Relaxed structures from a DFT study of Ag on Ga's site in GaN (P63mc)

They can include metastable forms and reference structures, such as a clean host or a free molecule. Learned potentials proposed many of the starting structures, and made any amorphous part.

A periodic cell (AgGa149N150, charge -1, net moment 1 μB), relaxed in HSE06:
300
Lattice="15.9242 0 0 -7.9621 13.7908 0 0 0 15.534" pbc="T T T"
Ga -0.003 1.837 -0.001
Ga 12.741 1.837 -0.001
Ga 3.175 1.85 0.001
Ga 9.563 1.85 0.001
Ga 1.597 4.583 0.001
Ga 11.141 4.583 0
Ga 4.791 10.116 0.001
Ga 7.947 10.116 0
Ga 6.369 12.875 -0.001
N -0.002 1.838 1.954
N 3.179 1.843 1.957
N 6.369 1.841 1.951
N 9.56 1.843 1.957
N 12.741 1.838 1.954
N -1.593 4.595 1.953
N 1.592 4.591 1.957
N 4.776 4.597 1.953
N 7.962 4.597 1.953
N 11.146 4.591 1.957
N -3.19 7.344 1.954
N 0.005 7.344 1.955
N 3.186 7.355 1.951
N 6.369 7.356 1.953
N 9.553 7.355 1.951
N -4.79 10.115 1.954
N 1.605 10.115 1.955
N 4.783 10.116 1.957
N 7.956 10.116 1.957
N -6.372 12.873 1.953
N -3.193 12.882 1.955
N 0.007 12.882 1.955
N 3.186 12.873 1.953
N 6.369 12.874 1.954
N -1.591 10.114 2.141
Ga 1.591 0.919 2.588
Ga 4.774 0.925 2.585
Ga 7.964 0.925 2.585
Ga 11.148 0.919 2.588
Ga 14.331 0.92 2.589
Ga -0.002 3.677 2.588
Ga 3.185 3.678 2.59
Ga 6.369 3.678 2.584
Ga 9.554 3.678 2.59
Ga 12.74 3.677 2.588
Ga -1.593 6.438 2.584
Ga 1.595 6.431 2.585
Ga 4.777 6.436 2.584
Ga 7.962 6.436 2.584
Ga 11.144 6.431 2.585
Ga -3.212 9.179 2.589
Ga 0.028 9.178 2.591
Ga 3.19 9.194 2.585
Ga 6.369 9.194 2.59
Ga 9.549 9.194 2.585
Ga -4.776 11.951 2.584
Ga -1.593 11.984 2.591
Ga 1.59 11.951 2.584
Ga 4.777 11.953 2.588
Ga 7.961 11.953 2.588
N 1.591 0.92 4.542
N 4.776 0.924 4.542
N 7.963 0.924 4.542
N 11.147 0.92 4.542
N 14.331 0.92 4.543
N 0 3.677 4.542
N 3.185 3.678 4.544
N 6.369 3.679 4.54
N 9.553 3.679 4.544
N 12.739 3.677 4.542
N -1.593 6.435 4.542
N 1.595 6.433 4.542
N 4.778 6.435 4.54
N 7.961 6.435 4.54
N 11.144 6.433 4.542
N 3.189 9.193 4.542
N 6.369 9.193 4.544
N 9.55 9.193 4.542
N -4.779 11.953 4.542
N 1.593 11.953 4.543
N 4.778 11.953 4.542
N 7.961 11.953 4.542
N -3.196 9.188 4.552
N 0.011 9.188 4.553
N -1.593 11.965 4.553
Ga -0.001 1.839 5.178
Ga 3.184 1.84 5.177
Ga 6.369 1.84 5.175
Ga 9.555 1.84 5.177
Ga 12.739 1.839 5.178
Ga -1.593 4.597 5.175
Ga 1.592 4.596 5.177
Ga 4.778 4.598 5.177
Ga 7.961 4.598 5.177
Ga 11.146 4.597 5.177
Ga -3.187 7.352 5.178
Ga 0.001 7.352 5.179
Ga 3.185 7.355 5.175
Ga 6.369 7.354 5.177
Ga 9.553 7.355 5.175
Ga -4.782 10.114 5.178
Ga -1.593 10.114 5.161
Ga 1.596 10.114 5.179
Ga 4.778 10.114 5.177
Ga 7.961 10.114 5.177
Ga -6.37 12.872 5.175
Ga -3.188 12.875 5.179
Ga 0.002 12.875 5.179
Ga 3.184 12.872 5.175
Ga 6.369 12.872 5.178
N -0.001 1.839 7.13
N 3.183 1.84 7.13
N 6.369 1.841 7.128
N 9.555 1.84 7.13
N 12.739 1.839 7.131
N -1.593 4.595 7.128
N 1.592 4.596 7.13
N 4.777 4.598 7.13
N 7.961 4.598 7.13
N 11.146 4.596 7.129
N -3.186 7.354 7.131
N 0 7.353 7.131
N 3.186 7.355 7.128
N 6.369 7.355 7.13
N 9.553 7.355 7.128
N -4.78 10.114 7.131
N -1.593 10.114 7.121
N 1.594 10.114 7.131
N 4.778 10.114 7.13
N 7.961 10.114 7.129
N -6.372 12.873 7.128
N -3.187 12.873 7.131
N 0.001 12.873 7.131
N 3.186 12.873 7.128
N 6.369 12.872 7.131
Ga 1.592 0.919 7.766
Ga 4.777 0.921 7.765
Ga 7.961 0.921 7.766
Ga 11.146 0.919 7.766
Ga 14.331 0.92 7.767
Ga -0.001 3.678 7.766
Ga 3.184 3.678 7.766
Ga 6.369 3.678 7.768
Ga 9.554 3.678 7.766
Ga 12.739 3.678 7.766
Ga -1.593 6.434 7.763
Ga 1.593 6.436 7.765
Ga 4.777 6.436 7.768
Ga 7.962 6.436 7.768
Ga 11.145 6.436 7.765
Ga -3.183 9.196 7.764
Ga -0.003 9.196 7.764
Ga 3.185 9.193 7.766
Ga 6.369 9.194 7.766
Ga 9.553 9.193 7.765
Ga -1.593 11.949 7.764
Ga -4.779 11.953 7.763
Ga 1.593 11.953 7.764
Ga 4.777 11.952 7.766
Ga 7.962 11.952 7.766
N 1.591 0.92 9.718
N 4.777 0.923 9.715
N 7.961 0.923 9.715
N 11.147 0.92 9.718
N 14.331 0.92 9.719
N -0.001 3.677 9.718
N 3.185 3.678 9.718
N 6.369 3.678 9.72
N 9.554 3.678 9.718
N 12.739 3.677 9.718
N -1.593 6.432 9.71
N 1.595 6.434 9.715
N 4.777 6.436 9.72
N 7.961 6.436 9.72
N 11.143 6.434 9.714
N -3.184 9.195 9.716
N -0.002 9.195 9.716
N 3.187 9.192 9.715
N 6.369 9.194 9.718
N 9.551 9.192 9.714
N -4.781 11.954 9.71
N -1.593 11.951 9.716
N 1.595 11.954 9.711
N 4.777 11.953 9.718
N 7.961 11.953 9.718
Ga -3.185 7.353 10.35
Ga -4.78 10.115 10.35
Ga 0 1.839 10.356
Ga 3.185 1.839 10.356
Ga 6.369 1.837 10.359
Ga 9.553 1.839 10.356
Ga 12.738 1.839 10.356
Ga -1.593 4.598 10.357
Ga 1.592 4.598 10.356
Ga 4.777 4.597 10.357
Ga 7.962 4.597 10.357
Ga 11.146 4.598 10.356
Ga -0.001 7.353 10.35
Ga 3.183 7.356 10.359
Ga 6.369 7.356 10.357
Ga 9.555 7.356 10.359
Ga -1.593 10.113 10.373
Ga 1.593 10.115 10.35
Ga 4.776 10.113 10.356
Ga 7.962 10.113 10.356
Ga -6.37 12.871 10.357
Ga -3.188 12.872 10.35
Ga 0.002 12.872 10.35
Ga 3.184 12.871 10.357
Ga 6.369 12.871 10.356
N -0.001 1.839 12.307
N 3.181 1.841 12.305
N 6.369 1.838 12.309
N 9.557 1.841 12.305
N 12.739 1.838 12.307
N -1.593 4.592 12.307
N 1.592 4.594 12.305
N 4.777 4.597 12.308
N 7.962 4.597 12.308
N 11.146 4.594 12.305
N -3.185 7.34 12.289
N -0.001 7.341 12.29
N 3.183 7.356 12.309
N 6.369 7.355 12.308
N 9.555 7.356 12.309
N -4.791 10.121 12.289
N -1.593 10.113 12.327
N 1.604 10.12 12.29
N 4.78 10.115 12.305
N 7.958 10.115 12.305
N -6.374 12.874 12.307
N -3.198 12.879 12.29
N 0.012 12.879 12.29
N 3.188 12.874 12.307
N 6.369 12.872 12.307
Ga 1.592 0.92 12.945
Ga 11.146 0.92 12.945
Ga 14.331 0.92 12.943
Ga 0 3.678 12.945
Ga 3.183 3.677 12.945
Ga 6.369 3.676 12.947
Ga 9.555 3.677 12.945
Ga 12.738 3.678 12.945
Ga -1.593 6.438 12.943
Ga 4.775 6.437 12.947
Ga 7.963 6.437 12.947
Ga 6.369 9.195 12.945
Ga -4.776 11.951 12.943
Ga 1.589 11.951 12.943
Ga 4.777 11.952 12.945
Ga 7.961 11.952 12.945
Ga 4.774 0.917 12.951
Ga 7.964 0.917 12.951
Ga 1.588 6.434 12.951
Ga 11.15 6.435 12.951
Ga -3.206 9.182 12.951
Ga 0.019 9.182 12.952
Ga 3.184 9.198 12.951
Ga 9.554 9.198 12.951
Ga -1.593 11.975 12.952
N -3.404 9.068 14.834
N 0.216 9.068 14.837
N -1.594 12.203 14.837
N 1.586 0.922 14.898
N 11.152 0.922 14.898
N 14.331 0.92 14.897
N 4.752 0.962 14.898
N 7.986 0.962 14.898
N -0.001 3.671 14.898
N 3.185 3.678 14.896
N 6.369 3.683 14.898
N 9.553 3.678 14.896
N 12.739 3.671 14.898
N -1.593 6.426 14.896
N 1.616 6.393 14.898
N 4.781 6.434 14.898
N 7.957 6.434 14.898
N 11.122 6.393 14.898
N 3.233 9.195 14.898
N 6.369 9.193 14.896
N 9.505 9.195 14.898
N -4.786 11.957 14.896
N 1.6 11.957 14.896
N 4.782 11.956 14.898
N 7.956 11.956 14.898
Ga 6.369 1.837 15.524
Ga -1.593 4.597 15.53
Ga 4.776 4.597 15.53
Ga 7.962 4.597 15.53
Ga -3.205 7.337 15.524
Ga 0.019 7.336 15.525
Ga 3.182 7.356 15.524
Ga 6.369 7.356 15.53
Ga 9.556 7.357 15.524
Ga -4.803 10.106 15.524
Ag -1.593 10.114 15.531
Ga 1.617 10.106 15.526
Ga -6.371 12.872 15.53
Ga -3.193 12.898 15.526
Ga 0.005 12.898 15.526
Ga 3.184 12.872 15.53

A periodic cell (AgGa149N150, charge -1, net moment 1 μB), relaxed in HSE06:
300
Lattice="15.9242 0 0 -7.9621 13.7908 0 0 0 15.534" pbc="T T T"
Ga -0.005 1.837 0
Ga 9.559 1.848 0
Ga 12.737 1.836 -0.001
Ga 3.175 1.851 0.001
Ga -1.59 4.595 -0.001
Ga 1.597 4.584 0.001
Ga 11.147 4.593 0.001
Ga -3.177 7.333 0.012
Ga 9.559 7.359 -0.001
Ga -4.794 10.132 0.012
Ag -1.588 10.117 0.033
Ga 4.787 10.114 0
Ga 7.958 10.117 0.001
Ga -6.372 12.876 -0.001
Ga 6.366 12.873 -0.001
N 6.367 1.841 1.95
N 3.184 7.353 1.95
N 1.589 10.107 1.95
N -0.008 12.872 1.95
N -0.005 1.837 1.954
N 3.178 1.842 1.957
N 9.555 1.841 1.954
N 12.737 1.837 1.953
N -1.595 4.595 1.954
N 1.591 4.59 1.957
N 4.776 4.597 1.952
N 7.962 4.598 1.953
N 11.145 4.594 1.955
N -3.19 7.349 1.961
N 0.003 7.345 1.955
N 6.369 7.356 1.953
N 9.553 7.355 1.954
N -4.786 10.113 1.961
N 4.778 10.114 1.954
N 7.957 10.114 1.955
N -6.373 12.872 1.954
N -3.192 12.88 1.955
N 3.179 12.869 1.951
N 6.366 12.872 1.953
N -1.611 10.103 2.23
Ga 1.59 0.919 2.588
Ga 4.774 0.92 2.586
Ga 7.959 0.915 2.582
Ga 11.143 0.916 2.585
Ga 14.328 0.918 2.588
Ga -0.002 3.677 2.588
Ga 3.184 3.678 2.59
Ga 6.368 3.676 2.584
Ga 9.552 3.676 2.589
Ga 12.738 3.677 2.588
Ga -1.59 6.44 2.59
Ga 1.591 6.433 2.586
Ga 4.775 6.436 2.584
Ga 7.961 6.436 2.587
Ga 11.145 6.433 2.591
Ga -3.199 9.187 2.629
Ga -0.006 9.185 2.61
Ga 3.178 9.195 2.582
Ga 6.366 9.194 2.589
Ga 9.55 9.195 2.591
Ga 1.578 11.944 2.579
Ga -4.773 11.953 2.59
Ga -1.604 11.953 2.61
Ga 4.771 11.952 2.585
Ga 7.96 11.953 2.588
N 1.589 0.92 4.542
N 4.772 0.926 4.542
N 7.962 0.924 4.539
N 11.145 0.919 4.54
N 14.329 0.919 4.542
N -0.002 3.675 4.542
N 3.184 3.678 4.543
N 6.368 3.679 4.54
N 9.552 3.678 4.542
N 12.737 3.675 4.542
N -1.595 6.433 4.547
N 1.595 6.429 4.542
N 4.777 6.435 4.54
N 7.959 6.435 4.542
N 11.14 6.429 4.545
N 3.188 9.193 4.539
N 6.367 9.193 4.542
N 9.545 9.193 4.545
N -4.781 11.952 4.547
N 1.589 11.951 4.54
N 4.776 11.952 4.54
N 7.958 11.952 4.542
N -3.218 9.176 4.59
N 0.02 9.178 4.578
N -1.597 11.979 4.577
Ga -1.596 10.112 5.142
Ga -0.003 1.838 5.177
Ga 3.182 1.84 5.176
Ga 6.368 1.839 5.172
Ga 9.552 1.839 5.174
Ga 12.736 1.837 5.176
Ga -1.595 4.596 5.176
Ga 1.592 4.595 5.176
Ga 4.777 4.597 5.176
Ga 7.96 4.597 5.176
Ga 11.144 4.594 5.178
Ga -3.192 7.346 5.192
Ga 0.002 7.349 5.186
Ga 3.183 7.355 5.173
Ga 6.368 7.354 5.176
Ga 9.552 7.354 5.178
Ga -4.789 10.113 5.192
Ga 1.596 10.112 5.182
Ga 4.775 10.113 5.174
Ga 7.957 10.113 5.178
Ga -6.373 12.872 5.176
Ga -3.19 12.878 5.186
Ga -0.001 12.876 5.182
Ga 3.18 12.87 5.171
Ga 6.366 12.871 5.176
N -0.003 1.838 7.13
N 3.181 1.841 7.129
N 6.368 1.842 7.126
N 9.555 1.841 7.128
N 12.738 1.838 7.13
N -1.594 4.592 7.129
N 1.591 4.594 7.129
N 4.776 4.597 7.13
N 7.961 4.597 7.13
N 11.145 4.595 7.131
N -3.188 7.347 7.142
N 0 7.347 7.137
N 3.186 7.354 7.126
N 6.369 7.355 7.13
N 9.552 7.354 7.132
N -4.787 10.116 7.142
N -1.595 10.113 7.117
N 1.598 10.115 7.134
N 4.778 10.114 7.128
N 7.958 10.114 7.131
N -6.376 12.874 7.129
N -3.193 12.877 7.137
N 0.004 12.877 7.134
N 3.187 12.874 7.125
N 6.368 12.872 7.13
Ga 1.59 0.92 7.766
Ga 4.775 0.924 7.764
Ga 7.961 0.923 7.764
Ga 11.145 0.919 7.764
Ga 14.329 0.919 7.766
Ga -0.001 3.677 7.766
Ga 3.183 3.678 7.766
Ga 6.368 3.678 7.766
Ga 9.553 3.677 7.767
Ga 12.738 3.676 7.767
Ga -1.594 6.43 7.766
Ga 1.594 6.434 7.764
Ga 4.776 6.436 7.766
Ga 7.96 6.436 7.768
Ga 11.143 6.433 7.769
Ga -3.183 9.196 7.756
Ga -0.004 9.195 7.753
Ga 3.186 9.192 7.763
Ga 6.367 9.194 7.767
Ga 9.55 9.193 7.769
Ga -1.594 11.949 7.753
Ga -4.783 11.955 7.766
Ga 1.594 11.954 7.761
Ga 4.775 11.952 7.764
Ga 7.959 11.953 7.767
N 1.59 0.92 9.718
N 4.776 0.927 9.712
N 7.961 0.927 9.712
N 11.146 0.92 9.717
N 14.33 0.919 9.719
N -0.001 3.677 9.718
N 3.185 3.678 9.717
N 6.369 3.679 9.719
N 9.554 3.679 9.719
N 12.738 3.677 9.719
N -1.595 6.429 9.712
N 1.598 6.432 9.712
N 4.778 6.436 9.719
N 7.961 6.436 9.721
N 11.142 6.434 9.72
N -3.186 9.194 9.712
N 0.002 9.193 9.706
N 3.19 9.191 9.712
N 6.37 9.194 9.719
N 9.55 9.192 9.72
N -4.785 11.955 9.712
N -1.593 11.956 9.706
N 1.597 11.956 9.706
N 4.777 11.952 9.717
N 7.96 11.953 9.719
Ga -3.183 7.354 10.345
Ga 0 7.351 10.34
Ga -4.779 10.117 10.345
Ga -1.589 10.116 10.347
Ga 1.596 10.116 10.339
Ga -3.189 12.875 10.34
Ga 0.003 12.875 10.339
Ga -0.001 1.839 10.356
Ga 3.184 1.84 10.356
Ga 6.369 1.839 10.357
Ga 9.553 1.839 10.356
Ga 12.737 1.839 10.356
Ga -1.593 4.596 10.357
Ga 1.592 4.597 10.356
Ga 4.776 4.597 10.356
Ga 7.961 4.597 10.357
Ga 11.146 4.597 10.357
Ga 3.183 7.356 10.357
Ga 6.369 7.356 10.357
Ga 9.554 7.356 10.359
Ga 4.776 10.113 10.356
Ga 7.961 10.114 10.357
Ga -6.371 12.873 10.357
Ga 3.183 12.871 10.355
Ga 6.367 12.871 10.356
N -0.003 1.838 12.308
N 3.181 1.842 12.305
N 6.369 1.839 12.308
N 9.556 1.843 12.306
N 12.738 1.839 12.308
N -1.594 4.593 12.308
N 1.592 4.593 12.305
N 4.777 4.598 12.308
N 7.962 4.599 12.309
N 11.148 4.598 12.309
N -3.182 7.349 12.292
N 0 7.335 12.276
N 3.184 7.355 12.308
N 6.371 7.356 12.309
N 9.557 7.357 12.311
N -4.782 10.12 12.292
N -1.584 10.119 12.295
N 1.609 10.123 12.277
N 4.781 10.114 12.306
N 7.963 10.115 12.309
N -6.375 12.874 12.308
N -3.203 12.883 12.276
N 0.015 12.882 12.277
N 3.188 12.874 12.306
N 6.368 12.872 12.308
Ga 1.592 0.921 12.944
Ga 4.774 0.917 12.948
Ga 7.963 0.916 12.946
Ga 11.144 0.919 12.944
Ga 14.33 0.919 12.944
Ga 0 3.678 12.944
Ga 3.183 3.678 12.945
Ga 6.369 3.676 12.946
Ga 9.555 3.679 12.945
Ga 12.739 3.678 12.946
Ga -1.588 6.439 12.939
Ga 1.588 6.435 12.948
Ga 4.775 6.437 12.946
Ga 7.964 6.438 12.947
Ga 11.153 6.439 12.946
Ga -3.177 9.199 12.909
Ga 0.022 9.182 12.926
Ga 3.181 9.198 12.947
Ga 6.37 9.195 12.945
Ga 9.56 9.199 12.946
Ga 1.587 11.95 12.937
Ga -4.773 11.956 12.939
Ga -1.593 11.979 12.925
Ga 4.775 11.951 12.944
Ga 7.961 11.953 12.946
N -3.34 9.105 14.829
N 0.191 9.061 14.796
N -1.613 12.185 14.795
N 1.585 0.923 14.898
N 11.148 0.92 14.898
N 14.329 0.919 14.897
N 4.751 0.962 14.896
N 7.979 0.953 14.896
N -0.001 3.671 14.898
N 3.186 3.679 14.896
N 6.371 3.685 14.897
N 9.557 3.685 14.897
N 12.739 3.674 14.899
N -1.588 6.426 14.895
N 1.616 6.393 14.896
N 4.784 6.435 14.897
N 7.965 6.438 14.899
N 11.143 6.424 14.899
N 3.222 9.194 14.896
N 6.377 9.194 14.897
N 9.541 9.198 14.899
N -4.784 11.962 14.894
N 1.589 11.951 14.891
N 4.777 11.954 14.898
N 7.958 11.955 14.899
Ga 6.367 1.838 15.524
Ga 4.777 4.597 15.531
Ga 7.963 4.599 15.532
Ga 0.023 7.342 15.526
Ga 3.182 7.354 15.524
Ga 6.371 7.356 15.532
Ga 1.596 10.096 15.52
Ga -3.186 12.899 15.526
Ga -0.014 12.884 15.519
Ga 3.174 12.866 15.529

A periodic cell (AgGa149N150, charge -2), relaxed in HSE06:
300
Lattice="15.9242 0 0 -7.9621 13.7908 0 0 0 15.534" pbc="T T T"
Ga 6.379 1.841 0.003
Ga 9.543 1.841 0.003
Ga 7.961 4.599 0.001
Ga -3.193 7.363 0.003
Ga 3.191 7.363 0.003
Ga 6.371 7.354 0.001
Ga 9.552 7.354 0.001
Ga -4.775 10.103 0.003
Ga 4.773 10.103 0.003
Ag -0.001 1.839 0.066
N 3.194 1.837 1.956
N 6.375 1.841 1.959
N 9.547 1.841 1.959
N 12.728 1.837 1.956
N -1.597 4.606 1.956
N 1.595 4.606 1.956
N 4.777 4.597 1.955
N 7.961 4.599 1.957
N 11.145 4.597 1.955
N -3.191 7.359 1.959
N -0.001 7.357 1.953
N 3.189 7.359 1.959
N 6.371 7.354 1.957
N 9.552 7.354 1.957
N -4.777 10.106 1.959
N -1.594 10.113 1.955
N 1.592 10.113 1.955
N 4.776 10.106 1.959
N 7.961 10.112 1.955
N -6.364 12.863 1.956
N -3.184 12.87 1.953
N -0.001 12.872 1.955
N 3.182 12.87 1.953
N 6.362 12.863 1.956
N -0.001 1.839 2.298
Ga 1.594 0.918 2.605
Ga 4.775 0.921 2.584
Ga 7.961 0.92 2.591
Ga 11.148 0.921 2.584
Ga 14.328 0.918 2.605
Ga -0.001 3.68 2.605
Ga 3.173 3.671 2.582
Ga 6.367 3.678 2.588
Ga 9.556 3.678 2.588
Ga 12.749 3.671 2.582
Ga -1.594 6.433 2.584
Ga 1.593 6.433 2.584
Ga 4.776 6.433 2.588
Ga 7.961 6.435 2.59
Ga 11.147 6.433 2.588
Ga -3.186 9.193 2.591
Ga -0.001 9.191 2.584
Ga 3.184 9.193 2.591
Ga 6.37 9.195 2.588
Ga 9.552 9.195 2.588
Ga -4.781 11.952 2.584
Ga -1.595 11.953 2.584
Ga 1.594 11.953 2.584
Ga 4.779 11.952 2.584
Ga 7.961 11.964 2.582
N 4.786 0.918 4.543
N 7.961 0.917 4.546
N 11.136 0.918 4.543
N 3.186 3.678 4.545
N 6.371 3.678 4.544
N 9.552 3.678 4.544
N 12.737 3.678 4.545
N -1.597 6.445 4.543
N 1.596 6.445 4.543
N 4.778 6.437 4.544
N 7.961 6.435 4.545
N 11.144 6.437 4.544
N -3.184 9.195 4.546
N -0.001 9.196 4.542
N 3.183 9.195 4.546
N 6.369 9.191 4.544
N 9.554 9.191 4.544
N -4.772 11.944 4.543
N 4.77 11.944 4.543
N 7.961 11.95 4.545
N -1.591 11.951 4.542
N 1.59 11.951 4.542
N 1.627 0.899 4.584
N 14.296 0.899 4.584
N -0.001 3.718 4.584
Ga -0.001 1.839 5.111
Ga 3.192 1.837 5.184
Ga 6.37 1.838 5.177
Ga 9.552 1.838 5.177
Ga 12.731 1.837 5.184
Ga -1.596 4.604 5.184
Ga 1.594 4.604 5.184
Ga 4.775 4.596 5.174
Ga 7.961 4.597 5.179
Ga 11.148 4.596 5.174
Ga -3.186 7.356 5.177
Ga -0.001 7.355 5.174
Ga 3.184 7.356 5.177
Ga 6.369 7.355 5.179
Ga 9.554 7.355 5.179
Ga -4.777 10.112 5.177
Ga -1.592 10.114 5.177
Ga 1.591 10.114 5.177
Ga 4.775 10.112 5.177
Ga 7.961 10.115 5.174
Ga -6.365 12.865 5.184
Ga -3.186 12.871 5.174
Ga -0.001 12.87 5.177
Ga 3.184 12.871 5.174
Ga 6.364 12.865 5.184
N -0.001 1.839 7.103
N 3.194 1.842 7.137
N 6.372 1.839 7.131
N 9.551 1.839 7.131
N 12.729 1.842 7.137
N -1.601 4.603 7.137
N 1.599 4.603 7.137
N 4.782 4.6 7.128
N 7.961 4.598 7.132
N 11.141 4.6 7.128
N -3.188 7.357 7.131
N -0.001 7.358 7.128
N 3.186 7.357 7.131
N 6.37 7.354 7.132
N 9.553 7.354 7.132
N -4.777 10.11 7.131
N -1.593 10.113 7.132
N 1.591 10.113 7.132
N 4.776 10.11 7.131
N 7.961 10.107 7.128
N -6.368 12.861 7.137
N -3.183 12.87 7.128
N -0.001 12.871 7.132
N 3.181 12.87 7.128
N 6.367 12.861 7.137
Ga 1.586 0.923 7.748
Ga 14.337 0.923 7.748
Ga -0.001 3.67 7.748
Ga 4.778 0.918 7.767
Ga 7.961 0.92 7.769
Ga 11.144 0.918 7.767
Ga 3.188 3.68 7.764
Ga 6.369 3.677 7.768
Ga 9.554 3.677 7.768
Ga 12.735 3.68 7.764
Ga -1.593 6.438 7.767
Ga 1.592 6.438 7.767
Ga 4.776 6.435 7.768
Ga 7.961 6.435 7.769
Ga 11.146 6.435 7.768
Ga -3.186 9.193 7.769
Ga -0.001 9.193 7.77
Ga 3.184 9.193 7.769
Ga 6.369 9.194 7.768
Ga 9.554 9.194 7.768
Ga 7.961 11.947 7.764
Ga -4.776 11.951 7.767
Ga -1.594 11.952 7.77
Ga 1.592 11.952 7.77
Ga 4.774 11.951 7.767
N 1.593 0.918 9.701
N 4.783 0.915 9.714
N 7.961 0.919 9.72
N 11.14 0.915 9.714
N 14.33 0.918 9.701
N -0.001 3.679 9.701
N 3.191 3.681 9.707
N 6.37 3.677 9.719
N 9.553 3.677 9.719
N 12.731 3.681 9.707
N -1.593 6.443 9.714
N 1.591 6.443 9.714
N 4.777 6.436 9.719
N 7.961 6.435 9.721
N 11.145 6.436 9.719
N -3.185 9.194 9.72
N -0.001 9.194 9.722
N 3.184 9.194 9.72
N 6.368 9.193 9.719
N 9.554 9.193 9.719
N -4.772 11.948 9.714
N 4.77 11.948 9.714
N 7.961 11.944 9.707
N -1.593 11.951 9.722
N 1.591 11.951 9.722
Ga 3.184 1.84 10.343
Ga 12.738 1.84 10.343
Ga -1.595 4.596 10.343
Ga 1.593 4.596 10.343
Ga -6.372 12.87 10.343
Ga 6.37 12.87 10.343
Ga -0.001 1.839 10.354
Ga 6.367 1.838 10.361
Ga 9.555 1.838 10.361
Ga 4.775 4.596 10.36
Ga 7.961 4.595 10.359
Ga 11.148 4.596 10.36
Ga -3.184 7.354 10.361
Ga -0.001 7.352 10.363
Ga 3.182 7.354 10.36
Ga 6.368 7.356 10.359
Ga 9.555 7.356 10.359
Ga -4.778 10.115 10.361
Ga -1.594 10.113 10.361
Ga 1.592 10.113 10.361
Ga 4.776 10.115 10.36
Ga 7.961 10.115 10.36
Ga -3.188 12.872 10.363
Ga -0.001 12.871 10.361
Ga 3.186 12.872 10.363
N -0.001 1.839 12.291
N 3.199 1.85 12.276
N 6.371 1.839 12.308
N 9.551 1.839 12.308
N 12.724 1.85 12.276
N -1.61 4.604 12.276
N 1.609 4.604 12.276
N 4.782 4.6 12.309
N 7.961 4.597 12.31
N 11.14 4.6 12.309
N -3.188 7.356 12.308
N -0.001 7.353 12.312
N 3.186 7.356 12.308
N 6.369 7.355 12.31
N 9.553 7.355 12.31
N -4.778 10.111 12.308
N -1.593 10.113 12.312
N 1.591 10.113 12.312
N 4.776 10.111 12.308
N 7.961 10.106 12.309
N -6.373 12.853 12.276
N -3.188 12.872 12.312
N -0.001 12.871 12.312
N 3.186 12.872 12.312
N 6.371 12.853 12.276
Ga 1.601 0.914 12.942
Ga 7.961 0.921 12.949
Ga 14.321 0.914 12.942
Ga -0.001 3.689 12.942
Ga 3.178 3.674 12.94
Ga 6.367 3.676 12.948
Ga 9.555 3.676 12.948
Ga 12.745 3.674 12.94
Ga 4.775 6.435 12.948
Ga 7.961 6.436 12.946
Ga 11.148 6.435 12.948
Ga -3.188 9.193 12.949
Ga 3.186 9.193 12.949
Ga 6.369 9.195 12.948
Ga 9.554 9.195 12.948
Ga 7.961 11.959 12.94
Ga 4.766 0.926 12.956
Ga 11.156 0.926 12.956
Ga -1.594 6.423 12.956
Ga 1.592 6.423 12.956
Ga -0.001 9.189 12.951
Ga -4.789 11.957 12.956
Ga -1.597 11.954 12.951
Ga 1.596 11.954 12.951
Ga 4.787 11.957 12.956
N 1.827 0.783 14.792
N 14.096 0.783 14.792
N -0.001 3.949 14.792
N 4.824 0.923 14.902
N 7.961 0.919 14.9
N 11.098 0.923 14.902
N 3.193 3.682 14.892
N 6.374 3.682 14.901
N 9.548 3.682 14.901
N 12.73 3.682 14.892
N 4.783 6.438 14.901
N 7.961 6.435 14.899
N 11.139 6.438 14.901
N -1.621 6.475 14.902
N 1.619 6.475 14.902
N -3.186 9.194 14.9
N -0.001 9.197 14.901
N 3.184 9.194 14.9
N 6.37 9.187 14.901
N 9.552 9.187 14.901
N -4.758 11.908 14.902
N 4.756 11.908 14.902
N 7.961 11.942 14.892
N -1.59 11.95 14.901
N 1.589 11.95 14.901
Ga 3.183 1.827 15.523
Ga 12.739 1.827 15.523
Ga -1.583 4.602 15.523
Ga 1.581 4.602 15.523
Ga 4.771 4.593 15.531
Ga 11.152 4.593 15.531
Ga -0.001 7.345 15.524
Ga -1.594 10.112 15.532
Ga 1.593 10.112 15.532
Ga 7.961 10.12 15.531
Ga -6.361 12.877 15.523
Ga -3.195 12.876 15.524
Ga -0.001 12.873 15.532
Ga 3.193 12.876 15.524
Ga 6.359 12.877 15.523
